Relaxed structures from a DFT study of Mn on Ga's site at the coherent twin boundary on (111) in GaSb (F-43m)

They can include metastable forms and reference structures, such as a clean host or a free molecule. Learned potentials proposed many of the starting structures, and made any amorphous part.

A guest at one site (Ga119MnSb120, charge -1, net moment 5 μB), relaxed in r2SCAN:
240
Lattice="13.009 -7.5107 0 0 15.0215 0 0 0 35.4334" pbc="T T T"
Ga 4.337 -0.03 0
Ga 2.143 3.77 0
Ga 6.531 3.77 0
Sb 10.825 -3.748 2.64
Sb 0.015 0.009 2.648
Sb 4.336 -0.02 2.631
Sb 8.657 0.009 2.648
Sb 12.995 0.011 2.64
Sb 2.151 3.765 2.631
Sb 6.522 3.765 2.631
Sb 10.858 3.763 2.64
Sb 4.336 7.493 2.648
Sb 8.687 7.521 2.64
Sb 2.166 11.248 2.64
Sb 6.507 11.248 2.64
Ga 8.673 -5.007 3.516
Ga 13.006 -4.979 3.502
Ga 6.482 -1.269 3.502
Ga 10.828 -1.244 3.515
Mn 4.337 2.504 3.521
Ga 8.677 2.532 3.502
Ga 2.142 6.248 3.502
Ga 6.531 6.248 3.502
Ga 10.855 6.267 3.515
Ga 0.001 10.014 3.516
Ga 4.337 9.999 3.515
Ga 2.191 13.753 3.502
Sb 8.673 -5.007 6.173
Sb 10.84 -1.252 6.173
Sb 2.172 -1.24 6.167
Sb 6.501 -1.24 6.167
Sb 0.012 2.5 6.167
Sb 4.336 2.504 6.198
Sb 8.661 2.501 6.167
Sb 2.176 6.25 6.167
Sb 6.496 6.25 6.167
Sb 10.841 6.259 6.173
Sb 0 10.014 6.173
Sb 4.336 10.013 6.173
Ga 10.85 -6.253 7.052
Ga 4.337 -2.498 7.052
Ga 8.664 -2.498 7.052
Ga 2.189 1.263 7.083
Ga 6.485 1.264 7.083
Ga 10.833 1.258 7.052
Ga 0.005 5.005 7.052
Ga 4.337 4.985 7.083
Ga 8.669 5.005 7.052
Ga 2.168 8.752 7.052
Ga 6.506 8.753 7.052
Ga 0.01 12.523 7.052
Sb 10.84 -6.259 9.731
Sb 4.335 -2.503 9.732
Sb 8.671 -2.504 9.731
Sb 10.84 1.252 9.732
Sb 0 5.006 9.733
Sb 8.671 5.006 9.733
Sb 2.167 8.761 9.731
Sb 6.504 8.762 9.731
Sb 0 12.518 9.731
Sb 2.158 1.246 9.754
Sb 6.513 1.246 9.754
Sb 4.336 5.017 9.754
Ga 8.671 -5.008 10.617
Ga 13.003 -5.006 10.629
Ga 6.504 -1.257 10.629
Ga 10.84 -1.253 10.618
Ga 4.335 2.503 10.62
Ga 8.675 2.505 10.629
Ga 13.008 2.503 10.618
Ga 2.163 6.261 10.629
Ga 6.506 6.261 10.629
Ga 10.839 6.258 10.618
Ga 4.335 10.015 10.618
Ga 2.166 13.765 10.629
Sb 8.673 -5.007 13.274
Sb 13.006 -5.005 13.283
Sb 6.504 -1.255 13.282
Sb 10.84 -1.251 13.274
Sb 4.336 2.504 13.276
Sb 8.676 2.506 13.282
Sb 2.164 6.26 13.283
Sb 6.508 6.26 13.283
Sb 10.842 6.26 13.274
Sb 0 10.014 13.274
Sb 4.336 10.013 13.274
Sb 2.169 13.766 13.283
Ga 10.837 -3.754 14.162
Ga 0 0 14.16
Ga 4.336 0.001 14.162
Ga 8.672 0 14.16
Ga 13.005 0.001 14.162
Ga 2.168 3.755 14.162
Ga 6.503 3.755 14.162
Ga 10.843 3.757 14.162
Ga 4.336 7.51 14.16
Ga 8.675 7.512 14.162
Ga 2.168 11.262 14.162
Ga 6.504 11.262 14.162
Sb 10.839 -3.754 16.819
Sb 0 0 16.818
Sb 4.336 0 16.818
Sb 8.673 0 16.817
Sb 13.007 0.001 16.819
Sb 2.168 3.756 16.818
Sb 6.505 3.756 16.818
Sb 10.843 3.756 16.819
Sb 4.336 7.511 16.817
Sb 8.674 7.512 16.819
Sb 2.168 11.264 16.819
Sb 6.505 11.264 16.819
Ga 10.841 -6.258 17.704
Ga 4.336 -2.505 17.702
Ga 8.671 -2.503 17.704
Ga 2.168 1.252 17.703
Ga 6.504 1.252 17.703
Ga 10.839 1.252 17.704
Ga -0.001 5.007 17.702
Ga 4.336 5.007 17.703
Ga 8.673 5.007 17.702
Ga 2.167 8.761 17.704
Ga 6.504 8.761 17.704
Ga 0.001 12.518 17.704
Sb 10.841 -6.258 20.359
Sb 4.336 -2.504 20.357
Sb 8.672 -2.503 20.359
Sb 2.168 1.252 20.359
Sb 6.505 1.252 20.359
Sb 10.84 1.252 20.359
Sb 0 5.008 20.357
Sb 4.337 5.007 20.359
Sb 8.673 5.008 20.357
Sb 2.168 8.762 20.359
Sb 6.505 8.762 20.359
Sb 0.001 12.518 20.359
Ga 8.672 -5.007 21.244
Ga 2.169 -1.252 21.244
Ga 6.503 -1.252 21.244
Ga 10.84 -1.252 21.244
Ga 0 2.504 21.244
Ga 4.336 2.503 21.244
Ga 8.672 2.504 21.244
Ga 2.167 6.258 21.244
Ga 6.505 6.258 21.244
Ga 10.841 6.259 21.244
Ga 0 10.014 21.244
Ga 4.336 10.014 21.244
Sb 8.673 -5.007 23.896
Sb 2.17 -1.252 23.896
Sb 6.504 -1.252 23.896
Sb 10.841 -1.252 23.897
Sb 0.001 2.505 23.896
Sb 4.337 2.504 23.896
Sb 8.673 2.505 23.896
Sb 2.168 6.258 23.896
Sb 6.506 6.258 23.896
Sb 10.842 6.259 23.897
Sb 0 10.014 23.897
Sb 4.337 10.014 23.897
Ga 6.505 -3.756 24.788
Ga 10.84 -3.756 24.788
Ga 0.001 0.001 24.785
Ga 4.336 0 24.789
Ga 8.671 0.001 24.785
Ga 2.168 3.755 24.789
Ga 6.504 3.755 24.789
Ga 10.841 3.755 24.788
Ga 0 7.511 24.788
Ga 4.336 7.509 24.785
Ga 8.673 7.511 24.788
Ga 2.168 11.266 24.788
Sb 6.506 -3.755 27.458
Sb 10.842 -3.755 27.458
Sb 0.004 0.002 27.453
Sb 4.338 0.001 27.459
Sb 8.671 0.002 27.453
Sb 2.17 3.755 27.459
Sb 6.505 3.755 27.459
Sb 10.842 3.756 27.458
Sb 0.001 7.511 27.458
Sb 4.338 7.508 27.453
Sb 8.674 7.511 27.458
Sb 2.169 11.266 27.458
Ga 2.17 -1.25 28.35
Ga 6.506 -1.25 28.35
Ga 10.838 -1.249 28.344
Ga 0.002 2.504 28.35
Ga 8.674 2.504 28.35
Ga 2.171 6.259 28.35
Ga 6.506 6.259 28.35
Ga 10.847 6.262 28.344
Ga 4.338 10.01 28.344
Ga 8.674 -5.006 28.35
Ga 4.338 2.504 28.354
Ga 0.002 10.015 28.35
Sb 8.673 -5.007 31
Sb 2.171 -1.25 30.998
Sb 6.503 -1.25 30.998
Sb 10.833 -1.247 30.99
Sb 0.003 2.504 30.998
Sb 4.337 2.503 31.004
Sb 8.67 2.504 30.998
Sb 2.169 6.256 30.998
Sb 6.504 6.256 30.998
Sb 10.849 6.263 30.99
Sb 0 10.014 31
Sb 4.337 10.005 30.99
Ga 10.845 -6.256 31.885
Ga 8.67 -2.502 31.885
Ga 13 -2.498 31.872
Ga 2.17 1.252 31.898
Ga 6.504 1.252 31.898
Ga 10.839 1.255 31.885
Ga 4.337 5.006 31.898
Ga 8.683 5.013 31.872
Ga 2.168 8.759 31.885
Ga 6.506 8.759 31.885
Ga 0.005 12.519 31.885
Ga 4.337 12.507 31.872
Sb 10.847 -6.256 34.537
Sb 8.667 -2.5 34.537
Sb 12.998 -2.497 34.517
Sb 2.178 1.257 34.547
Sb 6.495 1.257 34.547
Sb 10.836 1.255 34.537
Sb 4.336 4.996 34.547
Sb 8.684 5.014 34.517
Sb 2.169 8.756 34.537
Sb 6.505 8.756 34.537
Sb 0.006 12.521 34.537
Sb 4.337 12.505 34.517
Ga 10.838 -3.75 35.419
Ga 0.01 0.005 35.427
Ga 8.665 0.005 35.427
Ga 13.003 0.001 35.419
Ga 10.845 3.761 35.419
Ga 4.337 7.501 35.427
Ga 8.68 7.511 35.419
Ga 2.172 11.26 35.419
Ga 6.502 11.26 35.419

A guest at one site (Ga119MnSb120, charge -1, net moment 5 μB), relaxed in r2SCAN:
240
Lattice="13.009 -7.5107 0 0 15.0215 0 0 0 35.4334" pbc="T T T"
Sb 6.504 -3.755 2.635
Sb 10.849 -3.763 2.629
Sb 4.325 -0.003 2.629
Sb 8.673 0 2.638
Sb 2.16 3.747 2.629
Sb 6.505 3.756 2.635
Sb 10.844 3.767 2.629
Sb 0 7.51 2.635
Sb 4.336 7.511 2.638
Sb 8.684 7.508 2.629
Sb 2.165 11.278 2.628
Sb 0 0.001 2.664
Ga 8.678 -5.009 3.509
Ga 10.842 -1.261 3.511
Ga 2.15 -1.24 3.54
Ga 6.496 -1.247 3.511
Ga 0.001 2.482 3.54
Ga 4.333 2.501 3.51
Ga 8.682 2.51 3.511
Ga 2.168 6.25 3.511
Ga 6.514 6.264 3.511
Ga 10.86 6.271 3.54
Ga 0.001 10.02 3.509
Ga 4.329 10.021 3.511
Sb 8.674 -5.008 6.17
Sb 2.18 -1.258 6.191
Sb 6.504 -1.253 6.171
Sb 10.843 -1.251 6.172
Sb 0 2.517 6.192
Sb 4.335 2.503 6.17
Sb 8.671 2.505 6.172
Sb 2.167 6.26 6.172
Sb 6.505 6.257 6.172
Sb 10.829 6.253 6.191
Sb 0 10.016 6.17
Sb 4.338 10.016 6.171
Ga 10.843 -6.259 7.063
Ga 4.343 -2.507 7.074
Ga 8.675 -2.503 7.057
Ga 2.167 1.251 7.063
Ga 6.504 1.251 7.057
Ga 10.841 1.254 7.057
Ga 0.001 5.015 7.074
Ga 4.335 5.007 7.057
Ga 8.667 5.004 7.074
Ga 2.169 8.765 7.057
Ga 6.506 8.762 7.057
Ga 0.001 12.52 7.063
Sb 10.839 -6.259 9.739
Sb 4.341 -2.507 9.747
Sb 8.673 -2.504 9.735
Sb 2.169 1.252 9.739
Sb 6.503 1.251 9.735
Sb 10.84 1.252 9.735
Sb -0.001 5.012 9.747
Sb 4.335 5.007 9.735
Sb 8.667 5.004 9.747
Sb 2.168 8.763 9.735
Sb 6.504 8.761 9.735
Sb 0 12.516 9.739
Ga 8.671 -5.007 10.626
Ga 2.168 -1.253 10.625
Ga 6.507 -1.252 10.628
Ga 10.837 -1.25 10.628
Ga -0.001 2.504 10.626
Ga 4.336 2.503 10.626
Ga 8.67 2.5 10.628
Ga 2.169 6.261 10.628
Ga 6.5 6.259 10.628
Ga 10.839 6.258 10.625
Ga -0.001 10.013 10.626
Ga 4.336 10.01 10.628
Sb 8.672 -5.007 13.279
Sb 2.168 -1.252 13.279
Sb 6.506 -1.251 13.281
Sb 10.839 -1.251 13.281
Sb 0 2.504 13.279
Sb 4.337 2.504 13.279
Sb 8.673 2.502 13.281
Sb 2.17 6.26 13.281
Sb 6.503 6.26 13.281
Sb 10.841 6.259 13.279
Sb 0 10.013 13.279
Sb 4.337 10.013 13.281
Ga 6.504 -3.755 14.163
Ga 10.84 -3.756 14.163
Ga 0 0 14.164
Ga 4.336 0 14.163
Ga 8.672 0 14.168
Ga 2.168 3.755 14.163
Ga 6.505 3.755 14.164
Ga 10.841 3.755 14.163
Ga 0 7.51 14.164
Ga 4.336 7.51 14.168
Ga 8.672 7.511 14.163
Ga 2.168 11.266 14.163
Sb 6.504 -3.755 16.819
Sb 10.841 -3.756 16.819
Sb 0 0 16.819
Sb 4.337 0 16.819
Sb 8.673 0 16.822
Sb 2.169 3.755 16.819
Sb 6.505 3.756 16.819
Sb 10.841 3.755 16.819
Sb 0 7.51 16.819
Sb 4.337 7.511 16.822
Sb 8.673 7.511 16.819
Sb 2.168 11.266 16.819
Ga 10.841 -6.259 17.705
Ga 4.336 -2.504 17.705
Ga 8.672 -2.505 17.705
Ga 2.168 1.251 17.705
Ga 6.504 1.252 17.705
Ga 10.841 1.251 17.706
Ga 0 5.006 17.706
Ga 4.336 5.006 17.706
Ga 8.673 5.007 17.706
Ga 2.167 8.762 17.705
Ga 6.505 8.763 17.705
Ga 0 12.517 17.705
Sb 10.841 -6.259 20.36
Sb 4.336 -2.503 20.359
Sb 8.672 -2.505 20.359
Sb 2.169 1.252 20.359
Sb 6.505 1.253 20.359
Sb 10.842 1.251 20.359
Sb 0 5.006 20.36
Sb 4.337 5.006 20.359
Sb 8.674 5.007 20.36
Sb 2.168 8.762 20.359
Sb 6.505 8.763 20.359
Sb 0 12.517 20.359
Ga 8.673 -5.008 21.248
Ga 2.167 -1.252 21.246
Ga 6.504 -1.251 21.244
Ga 10.84 -1.253 21.245
Ga 0 2.502 21.247
Ga 4.336 2.503 21.248
Ga 8.673 2.503 21.245
Ga 2.169 6.258 21.245
Ga 6.504 6.26 21.244
Ga 10.841 6.259 21.246
Ga 0 10.014 21.248
Ga 4.335 10.013 21.244
Sb 8.672 -5.007 23.898
Sb 2.168 -1.251 23.897
Sb 10.84 -1.253 23.895
Sb 6.505 -1.25 23.895
Sb 0.001 2.502 23.897
Sb 4.338 2.504 23.898
Sb 8.675 2.503 23.895
Sb 2.17 6.257 23.895
Sb 6.506 6.261 23.895
Sb 10.842 6.259 23.897
Sb 0 10.013 23.898
Sb 4.335 10.013 23.895
Ga 6.501 -3.754 24.784
Ga 10.841 -3.756 24.79
Ga 0 -0.001 24.794
Ga 4.336 -0.001 24.79
Ga 8.672 -0.001 24.79
Ga 2.168 3.754 24.79
Ga 6.508 3.757 24.784
Ga 10.841 3.755 24.79
Ga 0 7.506 24.784
Ga 4.336 7.51 24.79
Ga 8.673 7.51 24.79
Ga 2.168 11.266 24.789
Sb 6.497 -3.75 27.45
Sb 10.842 -3.758 27.458
Sb 0.001 0 27.463
Sb 4.335 0.002 27.458
Sb 8.674 0 27.459
Sb 2.169 3.753 27.458
Sb 6.514 3.76 27.45
Sb 10.844 3.757 27.458
Sb 0.001 7.502 27.451
Sb 4.337 7.511 27.459
Sb 8.676 7.512 27.458
Sb 2.167 11.268 27.458
Ga 8.664 -5.001 28.337
Ga 10.841 -1.255 28.35
Ga 6.503 -1.248 28.349
Ga 4.348 2.51 28.337
Ga 8.678 2.505 28.349
Ga 2.171 6.256 28.349
Ga 6.509 6.262 28.349
Ga 0.002 10.003 28.337
Ga 4.334 10.016 28.349
Ga 2.169 -1.251 28.361
Ga 0.002 2.503 28.362
Ga 10.843 6.26 28.361
Sb 8.661 -5 30.979
Sb 10.841 -1.258 30.999
Sb 2.158 -1.246 31.008
Sb 6.499 -1.249 30.998
Sb 0 2.492 31.009
Sb 4.348 2.51 30.98
Sb 8.678 2.507 30.999
Sb 2.168 6.252 30.999
Sb 6.51 6.262 30.999
Sb 10.85 6.265 31.008
Sb 0 10.001 30.98
Sb 4.331 10.018 30.998
Ga 10.816 -6.244 31.895
Ga 4.328 -2.498 31.887
Ga 8.666 -2.503 31.88
Ga 10.844 1.246 31.88
Ga 2.194 1.267 31.894
Ga 6.509 1.258 31.88
Ga 0.001 4.997 31.888
Ga 4.344 5.008 31.88
Ga 8.682 5.013 31.888
Ga 2.166 8.757 31.88
Ga 6.501 8.768 31.88
Ga 0 12.489 31.894
Sb 10.824 -6.249 34.526
Sb 4.321 -2.494 34.541
Sb 8.658 -2.492 34.534
Sb 10.839 1.234 34.534
Sb 2.185 1.262 34.526
Sb 6.522 1.259 34.535
Sb 0 4.99 34.541
Sb 4.351 5.018 34.535
Sb 8.688 5.016 34.541
Sb 2.171 8.744 34.534
Sb 6.487 8.77 34.534
Sb 0 12.498 34.526
Ga 10.815 -3.766 35.396
Ga 6.491 -3.747 35.409
Mn 0 0 35.418
Ga 4.34 0.029 35.396
Ga 8.673 0 35.413
Ga 2.195 3.744 35.396
Ga 10.864 3.739 35.396
Ga 6.519 3.764 35.409
Ga 0 7.495 35.409
Ga 4.337 7.511 35.413
Ga 8.669 7.54 35.396
Ga 2.146 11.249 35.395
